Relaxed structures: amorphous Co61Ta19Nb14Cr6

A learned potential made each cell by melting and quenching, and DFT then relaxed it at 0 K.

A cell of the glass, with its volume free (61 Co, 6 Cr, 14 Nb and 19 Ta atoms), relaxed in r2SCAN:
100
Lattice="10.9682 0 0 0 10.9682 0 0 0 10.9682" pbc="T T T"
Co 4.958 1.358 0.034
Co 9.056 1.785 0.237
Co 8.689 10.154 0.174
Co 0.042 0.566 0.413
Nb 9.56 6.793 0.437
Co 3.868 7.981 0.511
Co 0.32 5.046 0.704
Nb 6.909 5.302 0.841
Ta 2.656 1.27 1.056
Co 1.889 9.683 1.11
Co 6.949 0.851 1.241
Co 4.255 5.74 1.432
Nb 4.739 10.033 1.531
Co 2.357 4.016 1.585
Nb 1.637 7.112 1.592
Ta 4.88 3.303 1.884
Ta 10.931 2.579 2.025
Co 7.399 9.553 2.045
Co 5.767 7.515 2.115
Nb 10.222 9.274 2.187
Co 9.252 0.58 2.28
Ta 7.917 2.901 2.298
Co 9.277 4.931 2.286
Co 0.772 0.32 2.713
Co 10.622 6.874 2.838
Ta 8.098 7.175 2.931
Co 3.013 10.633 3.128
Cr 4.988 1.152 3.235
Ta 3.704 7.849 3.381
Cr 3.361 5.11 3.536
Ta 0.714 4.753 3.551
Nb 6.1 5.307 3.622
Ta 2.588 2.43 3.785
Co 1.37 8.965 3.826
Nb 7.482 0.389 3.936
Co 5.579 9.632 3.883
Co 9.504 1.869 4.461
Co 8.085 8.973 4.531
Co 7.029 2.851 4.575
Cr 10.115 10.368 4.586
Co 4.731 3.413 4.732
Ta 8.935 4.538 4.714
Co 1.742 6.599 4.719
Co 1.39 0.461 4.849
Co 5.936 7.549 4.944
Ta 10.427 7.477 5.108
Co 0.459 2.758 5.239
Ta 3.707 10.512 5.472
Co 5.577 1.139 5.645
Co 8.077 6.761 5.552
Co 2.264 4.256 5.707
Co 3.11 8.068 5.867
Co 6.446 5.049 6.014
Nb 4.186 5.81 6.076
Co 6.577 9.832 6.078
Co 0.011 5.052 6.208
Co 1.094 9.411 6.178
Nb 8.029 0.915 6.717
Co 9.586 3.036 6.842
Ta 10.84 0.661 6.872
Ta 3.813 2.616 6.889
Cr 6.574 2.964 6.916
Ta 9.045 9.199 6.909
Co 4.963 8.642 7.041
Co 2.333 0.664 7.172
Co 8.422 4.991 7.264
Ta 1.52 6.677 7.466
Co 1.149 2.903 7.58
Co 9.751 6.859 7.663
Nb 6.843 7.181 7.778
Co 2.889 9.346 7.896
Ta 4.969 0.112 8.113
Co 2.806 4.479 8.301
Co 3.875 6.844 8.286
Co 0.268 8.849 8.272
Co 7.157 9.641 8.476
Nb 5.627 4.774 8.637
Co 8.037 3.376 8.909
Ta 10.559 4.74 8.893
Cr 10.17 1.989 9.049
Co 5.476 2.425 8.96
Co 9.627 10.596 9.05
Co 3.202 1.83 9.27
Co 4.906 8.657 9.336
Nb 1.355 0.037 9.417
Co 9.073 8.255 9.381
Ta 7.442 1.009 9.514
Co 7.957 5.812 9.572
Co 0.345 6.916 9.753
Cr 2.171 8.359 9.897
Ta 1.288 3.036 10.33
Nb 2.574 5.711 10.3
Co 5.227 6.432 10.331
Co 3.627 10.364 10.277
Co 4.092 3.691 10.545
Co 6.143 10.282 10.549
Co 10.889 9.1 10.736
Co 6.748 3.09 10.909
Nb 7.006 8.08 10.859
Co 9.223 4.015 10.961

A cell of the glass, with its volume free (61 Co, 6 Cr, 14 Nb and 19 Ta atoms), relaxed in r2SCAN:
100
Lattice="10.9689 0 0 0 10.9689 0 0 0 10.9689" pbc="T T T"
Ta 8.746 6.385 0.077
Co 7.488 3.839 0.205
Cr 5.351 7.301 0.287
Co 0.156 7.656 0.364
Co 2.313 2.965 0.645
Ta 2.041 9.423 0.619
Nb 4.142 0.717 0.716
Co 2.884 7.132 0.677
Co 6.77 1.487 0.843
Ta 0.809 5.336 0.769
Co 4.93 3.237 1.095
Co 9.034 8.879 1.082
Co 8.96 2.202 1.152
Co 6.155 5.299 1.422
Co 1.609 0.817 1.478
Ta 6.315 9.591 1.467
Co 0.216 2.855 1.707
Co 9.342 4.551 1.925
Co 7.314 7.38 1.971
Co 2.98 4.939 2.115
Co 3.971 9.161 2.065
Cr 10.307 0.351 2.195
Co 0.145 9.116 2.327
Co 5.53 1.715 2.819
Nb 7.268 3.462 2.785
Ta 9.923 6.804 2.816
Ta 4.647 6.857 2.767
Ta 7.807 0.503 2.945
Ta 1.744 7.333 2.901
Nb 3.1 2.492 3.021
Co 9.529 2.516 3.493
Ta 0.794 4.408 3.52
Co 5.019 4.424 3.574
Ta 1.889 10.405 3.557
Nb 8.699 8.985 3.801
Co 0.845 1.706 3.874
Co 6.106 8.748 3.931
Nb 7.191 6.18 4.079
Ta 4.767 10.823 4.093
Co 9.409 4.755 4.375
Co 2.907 5.694 4.436
Co 3.448 8.458 4.365
Co 9.617 0.355 4.858
Cr 6.992 1.774 5.01
Co 4.705 2.516 5.005
Co 0.391 6.214 5.103
Cr 0.479 8.693 5.13
Co 5.086 6.895 5.34
Cr 2.777 1.264 5.501
Co 2.171 3.473 5.468
Co 7.617 3.97 5.527
Co 9.204 7.069 5.533
Nb 10.549 2.689 5.786
Ta 7.337 10.382 5.911
Co 0.61 0.173 6.063
Ta 4.46 4.72 6.138
Co 7.058 7.99 6.135
Co 4.856 9.084 6.196
Co 2.737 10.021 6.192
Co 5.128 0.654 6.417
Nb 2.557 7.334 6.417
Co 9.525 5.066 6.739
Co 9.582 9.23 6.65
Co 6.794 5.642 6.87
Co 8.454 2.368 7.079
Co 6.185 2.874 7.052
Nb 1.047 4.88 7.204
Co 3.847 2.597 7.371
Co 10.964 7.287 7.371
Ta 1.522 1.845 7.869
Nb 9.791 0.521 7.955
Co 6.98 0.82 8.065
Nb 8.316 7.169 8.138
Ta 4.988 7.011 8.224
Co 5.811 9.395 8.202
Nb 0.989 9.686 8.182
Co 3.115 5.022 8.319
Co 3.26 8.802 8.309
Co 10.405 3.196 8.369
Co 8.008 9.72 8.377
Nb 4.022 0.252 8.468
Co 5.304 4.417 8.512
Ta 8.122 4.32 8.697
Co 10.427 5.771 9.172
Ta 1.879 6.962 9.361
Co 9.881 8.506 9.495
Co 3.406 2.73 9.648
Co 8.483 2.102 9.696
Nb 5.854 2.396 9.733
Co 1.297 4.08 9.661
Co 6.512 5.791 9.907
Co 2.119 0.419 9.972
Co 6.038 10.809 10.122
Co 7.175 8.414 10.196
Cr 4.404 9.08 10.342
Ta 0.026 1.699 10.48
Co 9.885 3.969 10.66
Ta 3.867 5.052 10.697
Nb 8.507 10.823 10.729
Co 10.871 10.207 10.842

A cell of the glass, with its volume free (61 Co, 6 Cr, 14 Nb and 19 Ta atoms), relaxed in r2SCAN:
100
Lattice="10.9587 0 0 0 10.9587 0 0 0 10.9587" pbc="T T T"
Nb 3.306 0.548 0.006
Co 9.792 9.995 0.114
Co 9.156 7.277 0.4
Co 7.663 9.229 0.38
Co 9.813 3.268 0.457
Co 5.688 4.812 0.563
Ta 4.407 6.981 0.648
Co 2.384 2.677 0.776
Nb 0.469 5.322 0.875
Co 5.73 0.963 1.303
Nb 8.253 5.265 1.422
Co 6.751 7.305 1.351
Ta 5.271 9.573 1.366
Co 2.814 9.168 1.46
Ta 0.267 8.48 1.641
Co 9.724 1.178 1.686
Cr 7.644 2.707 1.695
Co 3.138 5.046 1.704
Co 1.004 10.925 1.771
Nb 4.754 3.042 1.918
Ta 7.783 10.925 2.292
Nb 0.663 2.369 2.406
Co 2.082 7.03 2.418
Co 8.807 8.511 2.358
Ta 3.338 0.482 2.818
Co 10.152 6.47 2.807
Co 9.823 3.974 2.916
Nb 5.487 5.698 3.044
Cr 2.765 3.329 3.476
Cr 1.023 4.968 3.539
Co 6.237 1.849 3.694
Nb 3.897 8.373 3.652
Ta 6.8 8.511 3.696
Co 1.742 9.521 3.705
Co 7.294 4.045 3.822
Co 7.85 6.353 3.759
Nb 10.264 10.344 3.772
Co 5.525 10.665 3.797
Nb 8.929 2.102 4.161
Co 3.153 5.87 4.436
Co 1.473 0.941 4.463
Nb 0.781 7.431 4.557
Co 9.425 8.057 4.613
Co 4.973 3.988 4.717
Co 4.164 1.804 4.87
Ta 9.549 5.299 5.205
Co 5.213 6.904 5.255
Co 3.497 10.404 5.297
Ta 0.53 3.08 5.363
Ta 7.626 0.002 5.534
Co 5.616 9.117 5.71
Co 10.296 0.703 5.836
Co 6.762 2.594 5.831
Co 2.909 3.811 5.756
Co 2.714 7.997 5.92
Ta 6.638 5.151 6.16
Co 1.213 5.569 6.156
Cr 7.744 7.786 6.171
Co 5.305 0.506 6.395
Ta 1.156 9.987 6.384
Co 9.429 9.45 6.532
Co 2.669 1.351 6.702
Co 8.969 2.516 6.741
Ta 3.661 5.902 7.058
Ta 10.675 7.289 7.288
Ta 4.648 3.033 7.418
Co 10.445 4.347 7.484
Co 8.424 6.012 7.591
Co 6.895 9.754 7.611
Ta 4.231 9.075 7.695
Ta 0.428 1.784 7.815
Co 1.925 3.837 7.753
Co 6.046 7.184 7.799
Co 6.835 1.477 8.036
Co 7.532 3.765 8.076
Nb 8.998 0.21 8.388
Co 4.423 0.558 8.513
Co 1.963 8.266 8.461
Co 10.88 9.772 8.647
Co 2.173 10.781 8.641
Co 5.448 4.934 8.819
Co 1.318 5.861 8.824
Ta 8.435 8.284 8.959
Co 2.753 2.211 9.198
Co 9.349 2.674 9.164
Co 3.936 6.931 9.201
Nb 9.682 5.413 9.59
Co 0.674 3.588 9.82
Co 5.922 8.182 9.926
Nb 6.224 10.61 9.86
Co 7.22 6.222 9.952
Cr 10.945 7.777 9.952
Nb 3.264 4.537 10.119
Co 3.665 9.194 10.097
Ta 5.591 2.48 10.166
Co 7.643 3.846 10.366
Ta 0.26 1.095 10.5
Co 1.344 9.706 10.57
Co 8.141 1.239 10.725
Cr 2.05 7.3 10.79

A cell of the glass, with its volume free (61 Co, 6 Cr, 14 Nb and 19 Ta atoms), relaxed in r2SCAN:
100
Lattice="10.9692 0 0 0 10.9692 0 0 0 10.9692" pbc="T T T"
Ta 2.97 3.716 0.006
Nb 0.232 8.07 0.055
Co 9.064 9.589 0.293
Co 4.879 1.848 0.471
Nb 0.39 5.161 0.458
Nb 4.785 8.346 0.517
Co 4.183 5.759 0.647
Nb 6.603 10.735 0.643
Co 6.513 6.33 0.831
Co 7.19 2.44 0.895
Co 10.871 0.652 0.969
Nb 8.286 4.724 1.007
Co 1.565 9.734 1.207
Co 9.731 2.78 1.281
Co 4.103 10.747 1.342
Cr 2.419 7.227 1.469
Co 1.172 2.68 1.677
Co 8.564 0.655 1.896
Ta 7.448 8.281 2.034
Ta 5.569 4.109 2.112
Co 3.511 2.218 2.228
Co 9.622 6.876 2.173
Nb 10.246 9.603 2.501
Co 1.732 0.541 2.584
Co 5.977 1.155 2.721
Nb 2.722 4.725 2.717
Co 3.107 9.054 2.712
Co 0.78 6.286 2.752
Co 5.519 9.584 2.93
Ta 10.71 4.128 3.014
Co 7.298 5.945 3.176
Ta 4.821 6.887 3.172
Co 3.727 0.294 3.642
Ta 10.427 1.286 3.559
Nb 7.921 2.907 3.567
Co 0.239 7.984 4.028
Ta 7.79 10.707 4.064
Co 8.807 8.17 4.168
Nb 4.737 2.529 4.412
Ta 1.866 2.569 4.406
Co 2.47 7.145 4.411
Ta 1.528 10.038 4.642
Ta 9.207 5.66 4.751
Co 4.034 9.104 4.78
Co 3.622 4.909 4.957
Co 0.988 5.247 4.983
Co 5.526 10.949 5.041
Co 10.085 10.172 5.129
Nb 6.236 4.927 5.185
Nb 6.555 8.077 5.2
Co 10.311 3.312 5.33
Co 9.002 1.409 5.755
Cr 6.723 2.173 5.817
Co 4.36 7.049 5.939
Cr 3.109 0.839 5.997
Co 0.508 1.087 6.156
Ta 10.785 7.642 6.324
Co 8.616 8.952 6.396
Co 2.463 8.528 6.506
Co 1.326 3.451 6.668
Co 8.263 3.952 6.714
Co 8.253 6.633 6.709
Co 4.708 9.604 6.876
Ta 3.804 3.523 6.972
Ta 6.987 10.574 7.013
Co 10.457 5.077 7.139
Co 0.574 9.92 7.134
Ta 2.13 5.982 7.16
Co 5.063 1.175 7.376
Co 5.66 5.875 7.391
Co 9.559 0.024 7.645
Co 7.863 1.721 7.883
Ta 10.3 2.524 7.927
Co 6.151 3.55 7.923
Co 6.655 8.143 7.972
Ta 2.833 10.558 8.247
Co 1.878 1.896 8.406
Nb 4.036 7.846 8.494
Co 1.279 8.253 8.591
Ta 9.26 8.494 8.748
Co 1.326 4.299 8.947
Co 3.932 4.994 8.932
Ta 7.776 5.821 8.963
Co 10.818 6.429 8.976
Co 4.082 2.297 9.178
Co 5.236 10.093 9.308
Co 7.714 10.37 9.309
Cr 6.291 1.479 9.567
Co 7.904 3.37 9.574
Nb 0.216 10.635 9.573
Co 9.864 4.38 9.705
Co 5.505 6.463 9.752
Cr 2.289 6.468 10.05
Ta 8.945 1.254 10.339
Co 7.059 8.272 10.299
Co 2.763 9.207 10.327
Co 0.416 2.515 10.372
Cr 5.759 4.055 10.42
Co 8.994 6.9 10.838
Nb 2.393 0.909 10.895
